Relaxed structures: β-Al0.5In0.25Ga1.25O3/β-Al1.5In0.25Ga0.25O3 on β-Al0.5Ga1.5O3(001)

Each layer is strained to the substrate's lattice, and an alloy is one ordered cell. In a superlattice, the layers' middles were held while the interfaces relaxed.

A superlattice of the two layers (Al20Ga15In5O60), relaxed in r2SCAN:
100
Lattice="12.142 0 0 0 3.007 0 5.4594 0 28.2177" pbc="T T T"
O 8.015 1.504 0.51
O 1.821 0 0.652
Ga 4.51 1.504 1.056
Ga 10.823 0 1.24
O 5.503 0 1.383
O 11.821 1.504 1.519
Al 1.474 1.504 1.806
In 7.56 0 1.859
O 3.271 1.504 2.44
O 9.592 0 2.648
O 1.292 0 3.164
O 7.516 1.504 3.401
Ga 3.151 0 3.84
Al 9.39 1.504 4.019
O 5.065 0 4.188
O 11.211 1.504 4.319
Ga 6.061 1.504 4.535
Ga 12.211 0 4.605
O 2.762 1.504 5.008
O 9.084 0 5.115
O 6.69 1.504 6.223
O 12.632 0 6.41
Ga 3.149 1.504 6.793
Ga 9.454 0 6.922
O 4.153 0 7.088
O 10.461 1.504 7.205
Al 12.251 1.504 7.54
In 6.211 0 7.569
O 1.918 1.504 8.179
O 8.244 0 8.36
O 12.073 0 8.886
O 6.159 1.504 9.115
Ga 13.94 0 9.566
Al 8.038 1.504 9.734
O 3.712 0 9.908
O 9.859 1.504 10.036
Ga 10.86 0 10.336
Ga 4.704 1.504 10.254
O 13.543 1.504 10.735
O 7.736 0 10.839
O 5.35 1.504 11.935
O 11.284 0 12.148
Ga 13.918 1.504 12.53
Ga 8.118 0 12.638
O 2.798 0 12.791
O 9.128 1.504 12.93
In 4.867 0 13.275
Al 10.916 1.504 13.283
O 12.697 1.504 13.938
O 6.907 0 14.075
O 10.744 0 14.674
O 4.808 1.504 14.818
Al 12.555 0 15.29
Al 6.722 1.504 15.448
O 14.421 0 15.527
O 8.581 1.504 15.705
Ga 3.275 1.504 15.862
Al 9.472 0 15.971
O 12.285 1.504 16.418
O 6.461 0 16.57
O 3.933 1.504 17.535
O 9.873 0 17.705
Al 12.636 1.504 18.145
Al 6.843 0 18.301
O 13.54 0 18.402
O 7.748 1.504 18.56
Al 9.577 1.504 18.848
In 15.659 0 18.877
O 11.395 1.504 19.453
O 5.61 0 19.622
O 9.43 0 20.244
O 15.634 1.504 20.405
Al 11.243 0 20.831
Al 5.414 1.504 21.012
O 13.106 0 21.105
O 7.271 1.504 21.288
Ga 14.096 1.504 21.446
Al 8.165 0 21.547
O 10.978 1.504 21.966
O 5.15 0 22.133
O 14.769 1.504 23.107
O 8.565 0 23.276
Al 11.314 1.504 23.701
Al 5.523 0 23.865
O 12.214 0 23.972
O 6.424 1.504 24.126
In 14.33 0 24.445
Al 8.25 1.504 24.415
O 10.079 1.504 25.013
O 16.434 0 25.182
O 8.107 0 25.801
O 14.305 1.504 25.969
Al 9.936 0 26.367
Al 16.245 1.504 26.557
O 11.797 0 26.706
O 5.959 1.504 26.877
Al 6.863 0 27.138
Ga 12.798 1.504 27.06
O 9.638 1.504 27.48
O 15.941 0 27.65
